Relaxed structures: R-3m LiCoO2(10-14) on Fd-3m Si(110)

4 cells of LiCoO2(10-14) on 3 of Si(110), with [1-210] along [001]; the film is strained by +2.1% and −3.1% in the plane and +0.3% along its normal. The learned potential PET-MAD placed the film on the substrate, for up to three pairs of terminations. DFT then relaxed up to 6 Å on each side of the interface, with the rest of the substrate held and the rest of the film rigid, and the same atoms of each slab alone.

The interface (36 Co, 6 H, 36 Li, 72 O and 72 Si atoms), relaxed in r2SCAN+rVV10:
222
Lattice="0 5.431 0 -11.5209 0 0 0 0 53.76" pbc="T T F"
H -11.513 2.223 6.65
H -7.673 2.223 6.65
H -3.832 2.223 6.65
H -9.589 4.58 6.649
H -5.749 4.58 6.649
H -1.909 4.58 6.649
Si -9.593 0.02 7.865
Si -5.753 0.02 7.865
Si -1.913 0.02 7.865
Si -11.513 1.355 7.866
Si -7.672 1.355 7.866
Si -3.832 1.355 7.866
Si -11.515 2.723 9.766
Si -7.675 2.723 9.766
Si -3.834 2.723 9.766
Si -9.594 4.077 9.764
Si -5.754 4.077 9.764
Si -1.914 4.077 9.764
Si -9.599 0.004 11.679
Si -5.758 0.004 11.679
Si -1.918 0.004 11.679
Si -11.517 1.359 11.678
Si -7.677 1.359 11.678
Si -3.836 1.359 11.678
Si -7.681 2.716 13.593
Si -3.84 2.716 13.593
Si 0 2.716 13.593
Si -9.601 4.073 13.593
Si -5.76 4.073 13.593
Si -1.92 4.073 13.593
Si -9.601 0 15.513
Si -5.76 0 15.513
Si -1.92 0 15.513
Si -7.681 1.358 15.513
Si -3.84 1.358 15.513
Si 0 1.358 15.513
Si -7.681 2.716 17.433
Si -3.84 2.716 17.433
Si 0 2.716 17.433
Si -9.601 4.073 17.433
Si -5.76 4.073 17.433
Si -1.92 4.073 17.433
Si -9.601 0 19.353
Si -5.76 0 19.353
Si -1.92 0 19.353
Si -7.681 1.358 19.353
Si -3.84 1.358 19.353
Si 0 1.358 19.353
Si -7.681 2.716 21.273
Si -3.84 2.716 21.273
Si 0 2.716 21.273
Si -9.601 4.073 21.273
Si -5.76 4.073 21.273
Si -1.92 4.073 21.273
Si -9.601 0 23.194
Si -5.76 0 23.194
Si -1.92 0 23.194
Si -7.681 1.358 23.194
Si -3.84 1.358 23.194
Si 0 1.358 23.194
Si -7.691 2.723 25.117
Si -3.832 2.72 25.116
Si 0 2.711 25.101
Si -9.593 4.068 25.116
Si -5.761 4.075 25.1
Si -1.929 4.065 25.116
Si -5.764 0.147 26.901
Si -0.004 1.205 26.9
Si -7.717 1.425 27.077
Si -3.806 1.419 27.073
Si -9.566 5.366 27.074
Si -1.957 5.359 27.078
Si -11.514 2.381 28.869
Si -5.753 4.402 28.869
Si -7.554 2.853 28.984
Si -3.963 2.855 28.969
Si -9.724 3.928 28.969
Si -1.794 3.93 28.984
O -7.175 1.995 30.428
O -4.349 2.001 30.412
O -10.109 4.78 30.413
O -1.414 4.786 30.429
Co -5.745 0.51 30.654
Co -11.505 0.839 30.654
Co -11.507 3.421 30.986
Co -5.747 3.359 30.986
Li -2.937 0.633 31.097
Li -8.697 0.716 31.097
O -10.191 2.07 31.175
O -4.43 4.711 31.175
O -1.302 2.061 31.253
Li -8.719 3.376 31.341
Li -2.958 3.403 31.341
O -7.062 4.719 31.253
O -0.072 0.628 33.114
O -5.832 0.721 33.114
Li -10.121 1.987 33.102
Co -1.344 2.02 33.112
O -5.826 3.342 33.063
O -0.065 3.437 33.064
Co -7.104 4.759 33.112
Li -4.361 4.793 33.101
O -8.467 0.666 33.176
O -2.707 0.683 33.176
Co -7.115 2.033 33.176
Li -4.346 2.002 33.245
O -8.473 3.408 33.199
O -2.713 3.372 33.199
Co -1.354 4.747 33.176
Li -10.106 4.778 33.245
O -7.27 2.035 35.02
O -1.509 4.744 35.02
Li -5.693 0.649 35.114
Li -11.454 0.699 35.114
Co -8.574 0.675 35.109
Co -2.813 0.674 35.109
O -1.488 2.031 35.052
Li -11.448 3.364 35.117
Co -8.574 3.394 35.114
Li -5.687 3.414 35.117
Co -2.813 3.386 35.114
O -7.248 4.749 35.051
O -9.9 2.034 35.197
O -4.135 2.031 35.207
O -9.895 4.748 35.207
O -4.14 4.745 35.197
O -8.667 0.677 37.029
O -2.907 0.677 37.029
O -8.667 3.393 37.029
O -2.907 3.393 37.029
Co -9.995 2.031 37.108
Li -7.115 2.033 37.108
Co -4.234 2.031 37.108
Li -1.354 2.033 37.108
Co -9.995 4.747 37.108
Li -7.115 4.748 37.108
Co -4.234 4.747 37.108
Li -1.354 4.748 37.108
O -11.323 0.669 37.186
O -5.562 0.669 37.186
O -11.323 3.385 37.186
O -5.562 3.385 37.186
O -10.09 2.035 39.023
O -4.329 2.035 39.023
O -10.09 4.751 39.023
O -4.329 4.751 39.023
Co -11.417 0.673 39.102
Li -8.537 0.675 39.102
Co -5.657 0.673 39.102
Li -2.777 0.675 39.102
Co -11.417 3.389 39.102
Li -8.537 3.391 39.102
Co -5.657 3.389 39.102
Li -2.777 3.391 39.102
O -6.985 2.027 39.18
O -1.224 2.027 39.18
O -6.985 4.743 39.18
O -1.224 4.743 39.18
O -11.512 0.677 41.017
O -5.752 0.677 41.017
O -11.512 3.393 41.017
O -5.752 3.393 41.017
Li -9.96 2.033 41.096
Co -7.079 2.031 41.096
Li -4.199 2.033 41.096
Co -1.319 2.031 41.096
Li -9.96 4.748 41.096
Co -7.079 4.747 41.096
Li -4.199 4.748 41.096
Co -1.319 4.747 41.096
O -8.407 0.669 41.174
O -2.647 0.669 41.174
O -8.407 3.385 41.174
O -2.647 3.385 41.174
O -7.174 2.035 43.011
O -1.413 2.035 43.011
O -7.174 4.751 43.011
O -1.413 4.751 43.011
Li -11.382 0.675 43.09
Co -8.502 0.673 43.09
Li -5.622 0.675 43.09
Co -2.741 0.673 43.09
Li -11.382 3.391 43.09
Co -8.502 3.389 43.09
Li -5.622 3.391 43.09
Co -2.741 3.389 43.09
O -9.829 2.027 43.168
O -4.069 2.027 43.168
O -9.829 4.743 43.168
O -4.069 4.743 43.168
O -8.595 0.673 45
O -2.834 0.673 45
O -8.595 3.388 45
O -2.834 3.388 45
Co -9.91 2.029 45.098
Li -7.085 2.033 45.125
Co -4.15 2.029 45.098
Li -1.324 2.033 45.125
Co -9.91 4.745 45.098
Li -7.085 4.748 45.125
Co -4.15 4.745 45.098
Li -1.324 4.748 45.125
O -11.221 0.671 45.206
O -5.461 0.671 45.206
O -11.221 3.387 45.206
O -5.461 3.387 45.206
Co -11.36 0.672 47.031
Co -5.599 0.672 47.031
O -10.008 2.029 47.021
O -4.247 2.029 47.021
Co -11.36 3.388 47.031
Co -5.599 3.388 47.031
O -10.008 4.744 47.021
O -4.247 4.744 47.021
Li -8.394 0.675 47.137
Li -2.634 0.675 47.137
O -6.869 2.03 47.132
O -1.109 2.03 47.132
Li -8.394 3.391 47.137
Li -2.634 3.391 47.137
O -6.869 4.745 47.132
O -1.109 4.745 47.132

The strained slab of R-3m LiCoO2(10-14) alone (36 Co, 36 Li and 72 O atoms), relaxed in r2SCAN+rVV10:
144
Lattice="0 5.431 0 -11.5209 0 0 0 0 30.24" pbc="T T F"
Li -8.668 0.676 7.108
Li -2.908 0.676 7.108
O -10.192 2.032 7.088
O -4.432 2.032 7.088
Li -8.668 3.391 7.108
Li -2.908 3.391 7.108
O -10.192 4.747 7.088
O -4.432 4.747 7.088
Co -11.452 0.674 7.189
Co -5.692 0.674 7.189
O -7.048 2.032 7.218
O -1.288 2.032 7.218
Co -11.452 3.389 7.189
Co -5.692 3.389 7.189
O -7.048 4.747 7.218
O -1.288 4.747 7.218
O -5.839 0.674 9.032
O -0.078 0.674 9.032
O -5.839 3.389 9.032
O -0.078 3.389 9.032
Li -9.993 2.032 9.096
Co -7.15 2.031 9.125
Li -4.232 2.032 9.096
Co -1.389 2.031 9.125
Li -9.993 4.748 9.096
Co -7.15 4.747 9.125
Li -4.232 4.748 9.096
Co -1.389 4.747 9.125
O -8.469 0.674 9.223
O -2.709 0.674 9.223
O -8.469 3.389 9.223
O -2.709 3.389 9.223
Co -8.564 0.674 11.129
Co -2.803 0.674 11.129
O -7.236 2.031 11.053
O -1.476 2.031 11.053
Co -8.564 3.389 11.129
Co -2.803 3.389 11.129
O -7.236 4.747 11.053
O -1.476 4.747 11.053
Li -11.45 0.674 11.151
Li -5.69 0.674 11.151
O -9.893 2.031 11.21
O -4.133 2.031 11.21
Li -11.45 3.389 11.151
Li -5.69 3.389 11.151
O -9.893 4.747 11.21
O -4.133 4.747 11.21
O -8.656 0.676 13.045
O -2.895 0.676 13.045
O -8.656 3.392 13.045
O -2.895 3.392 13.045
Co -9.983 2.03 13.123
Li -7.103 2.032 13.124
Co -4.223 2.03 13.123
Li -1.343 2.032 13.124
Co -9.983 4.746 13.123
Li -7.103 4.747 13.124
Co -4.223 4.746 13.123
Li -1.343 4.747 13.124
O -11.311 0.668 13.202
O -5.551 0.668 13.202
O -11.311 3.384 13.202
O -5.551 3.384 13.202
O -10.078 2.034 15.039
O -4.317 2.034 15.039
O -10.078 4.75 15.039
O -4.317 4.75 15.039
Co -11.406 0.672 15.117
Li -8.526 0.674 15.118
Co -5.645 0.672 15.117
Li -2.765 0.674 15.118
Co -11.406 3.388 15.117
Li -8.526 3.39 15.118
Co -5.645 3.388 15.117
Li -2.765 3.39 15.118
O -6.973 2.026 15.196
O -1.213 2.026 15.196
O -6.973 4.742 15.196
O -1.213 4.742 15.196
O -11.5 0.676 17.033
O -5.74 0.676 17.033
O -11.5 3.392 17.033
O -5.74 3.392 17.033
Li -9.948 2.032 17.112
Co -7.068 2.03 17.111
Li -4.188 2.032 17.112
Co -1.307 2.03 17.111
Li -9.948 4.747 17.112
Co -7.068 4.746 17.111
Li -4.188 4.747 17.112
Co -1.307 4.746 17.111
O -8.395 0.668 17.19
O -2.635 0.668 17.19
O -8.395 3.384 17.19
O -2.635 3.384 17.19
O -7.162 2.034 19.026
O -1.402 2.034 19.026
O -7.162 4.75 19.026
O -1.402 4.75 19.026
Li -11.37 0.674 19.105
Co -8.49 0.672 19.105
Li -5.61 0.674 19.105
Co -2.729 0.672 19.105
Li -11.37 3.39 19.105
Co -8.49 3.388 19.105
Li -5.61 3.39 19.105
Co -2.729 3.388 19.105
O -9.818 2.026 19.184
O -4.057 2.026 19.184
O -9.818 4.742 19.184
O -4.057 4.742 19.184
O -8.583 0.672 21.015
O -2.823 0.672 21.015
O -8.583 3.387 21.015
O -2.823 3.387 21.015
Co -9.899 2.028 21.113
Li -7.073 2.032 21.14
Co -4.138 2.028 21.113
Li -1.313 2.032 21.14
Co -9.899 4.744 21.113
Li -7.073 4.747 21.14
Co -4.138 4.744 21.113
Li -1.313 4.747 21.14
O -11.21 0.67 21.221
O -5.449 0.67 21.221
O -11.21 3.386 21.221
O -5.449 3.386 21.221
Co -11.348 0.671 23.047
Co -5.588 0.671 23.047
O -9.996 2.028 23.036
O -4.236 2.028 23.036
Co -11.348 3.386 23.047
Co -5.588 3.386 23.047
O -9.996 4.743 23.036
O -4.236 4.743 23.036
O -6.858 2.029 23.147
O -1.097 2.029 23.147
O -6.858 4.744 23.147
O -1.097 4.744 23.147
Li -8.383 0.674 23.153
Li -2.622 0.674 23.153
Li -8.383 3.39 23.153
Li -2.622 3.39 23.153
